Relaxed point defects in CdSiAs2 (I-42d)

Each is one defect in a periodic cell, named by the atoms that it adds and removes. Nearby atoms may have rearranged, and its site needn't be the most stable one. Unless it was free, the lattice is the bulk crystal's, which may come from another functional.

One interstitial H atom (As24Cd12HSi12, charge +1), relaxed in r2SCAN:
49
Lattice="-8.8779 2.9593 -5.4668 -2.9593 8.8779 5.4668 2.9593 8.8779 -5.4668" pbc="T T T"
Cd -5.887 8.861 -8.208
Si -2.856 11.75 -8.149
Cd -6.318 15.06 -7.904
As -7.366 7.142 -6.832
As -4.406 10.565 -6.831
As -7.411 13.015 -6.79
Si -5.804 5.947 -5.549
Cd -8.803 8.901 -5.488
Cd 2.879 8.873 -5.455
Si -5.861 11.829 -5.468
Cd -2.913 8.87 -5.442
Cd -8.884 14.785 -5.43
As -6.961 4.291 -4.224
As -4.639 7.386 -4.091
As 1.241 7.367 -4.072
As -7.117 10.364 -4.102
As -1.214 10.365 -4.079
As -4.636 13.318 -4.109
As -7.13 16.264 -4.109
H -7.449 5.341 -3.216
Si -5.901 8.868 -2.761
Si -5.874 14.792 -2.756
Cd -2.918 5.899 -2.74
Si -0.005 8.854 -2.739
Cd -8.862 11.82 -2.747
Cd -2.943 11.841 -2.722
Cd -2.949 17.757 -2.705
As -1.473 1.739 -1.361
As -4.406 4.206 -1.352
As -7.375 7.641 -1.36
As -1.468 7.619 -1.365
As -4.42 10.101 -1.381
As -7.338 13.525 -1.408
As -1.449 13.551 -1.367
As -4.416 16.028 -1.354
As -10.352 10.149 -1.341
Si -2.951 2.959 0.007
Cd -5.888 5.924 0.013
Si -8.87 8.884 -0.002
Si -2.948 8.87 -0.016
Cd -5.859 11.83 -0.005
Si -2.937 14.778 -0.012
As -1.756 4.545 1.299
As -7.584 10.338 1.347
As -4.208 7.432 1.371
As -1.71 10.335 1.372
As -4.163 13.304 1.369
Si -2.977 5.966 2.735
Si -2.933 11.821 2.727

One interstitial H atom (As24Cd12HSi12, charge -1), loosely relaxed in r2SCAN:
49
Lattice="-8.8779 2.9593 -5.4668 -2.9593 8.8779 5.4668 2.9593 8.8779 -5.4668" pbc="T T T"
H -4.366 10.673 -9.359
Si -3.379 11.478 -8.549
Cd -5.914 8.954 -8.103
As -7.396 7.186 -6.822
As -7.367 13.085 -6.785
As -4.437 10.544 -6.627
Si -5.899 5.971 -5.463
Cd -8.86 8.913 -5.436
Si -5.91 11.848 -5.397
Cd -8.815 14.846 -5.421
Cd -2.869 8.866 -5.327
As -7.204 4.515 -4.187
As -4.649 7.402 -4.052
As 1.283 7.451 -4.091
As -1.171 10.411 -4.061
As -4.67 13.366 -4.07
As -7.16 10.381 -4.03
As -7.127 16.344 -4.04
Cd -8.895 5.931 -2.75
Si -5.907 8.875 -2.709
Si 0.03 8.9 -2.715
Cd -8.881 11.882 -2.689
Cd -2.945 11.869 -2.731
Si -5.894 14.84 -2.707
Cd -3.039 5.833 -2.595
As -4.565 4.019 -1.486
As -1.502 1.76 -1.407
As -7.361 7.578 -1.369
As -1.473 7.638 -1.378
As -10.321 10.109 -1.364
As -4.415 10.138 -1.352
As -7.373 13.595 -1.342
As -1.446 13.573 -1.349
As -4.398 16.077 -1.335
Si -2.997 3.026 -0.074
Cd -5.81 5.822 -0.07
Si -8.813 8.854 -0.026
Si -2.93 8.889 -0.004
Cd -5.856 11.895 0.023
Si -2.917 14.833 0.018
As -1.72 4.451 1.35
As -7.561 10.335 1.3
As -4.175 7.392 1.351
As -1.702 10.388 1.37
As -4.167 13.384 1.407
Si -2.928 5.927 2.723
Cd -5.885 8.878 2.706
Si -2.954 11.859 2.732
Cd -2.961 8.924 5.38

One interstitial H atom (As24Cd12HSi12, atomic moments summing to 0.5 μB), loosely relaxed in r2SCAN:
49
Lattice="-8.8779 2.9593 -5.4668 -2.9593 8.8779 5.4668 2.9593 8.8779 -5.4668" pbc="T T T"
H -4.309 10.875 -9.314
Si -3.229 11.618 -8.438
Cd -5.907 8.926 -8.163
Cd -5.977 14.836 -8.174
As -7.399 7.195 -6.846
As -7.385 13.067 -6.803
As -4.45 10.551 -6.685
Si -5.889 5.99 -5.508
Cd -8.807 2.964 -5.421
Cd -2.875 8.848 -5.378
Cd -8.861 8.896 -5.441
Si -5.931 11.835 -5.408
Cd -8.838 14.822 -5.438
As -7.148 4.593 -4.108
As -4.661 7.416 -4.071
As 1.248 7.431 -4.091
As -1.21 10.397 -4.069
As -4.675 13.347 -4.096
As -7.135 16.319 -4.075
As -7.18 10.374 -4.04
Si -5.919 8.884 -2.719
Si 0.002 8.884 -2.719
Cd -8.898 11.875 -2.703
Cd -2.963 11.868 -2.732
Si -5.906 14.821 -2.73
Cd -3.008 5.873 -2.649
As -4.503 4.05 -1.479
As -1.456 1.714 -1.354
As -7.353 7.581 -1.364
As -1.482 7.629 -1.365
As -10.321 10.107 -1.358
As -4.423 10.13 -1.358
As -7.381 13.58 -1.362
As -1.457 13.561 -1.354
As -4.41 16.049 -1.353
Cd -5.824 5.824 -0.052
Si -2.975 2.989 -0.041
Si -8.819 8.846 -0.029
Si -2.946 8.884 -0.006
Cd -5.872 11.88 0.004
Si -2.932 14.806 0.009
As -4.184 7.385 1.349
As -7.57 10.326 1.308
As -1.729 4.457 1.354
As -1.712 10.376 1.363
As -4.19 13.354 1.399
Si -2.944 5.926 2.734
Cd -5.883 8.868 2.725
Si -2.951 11.844 2.731
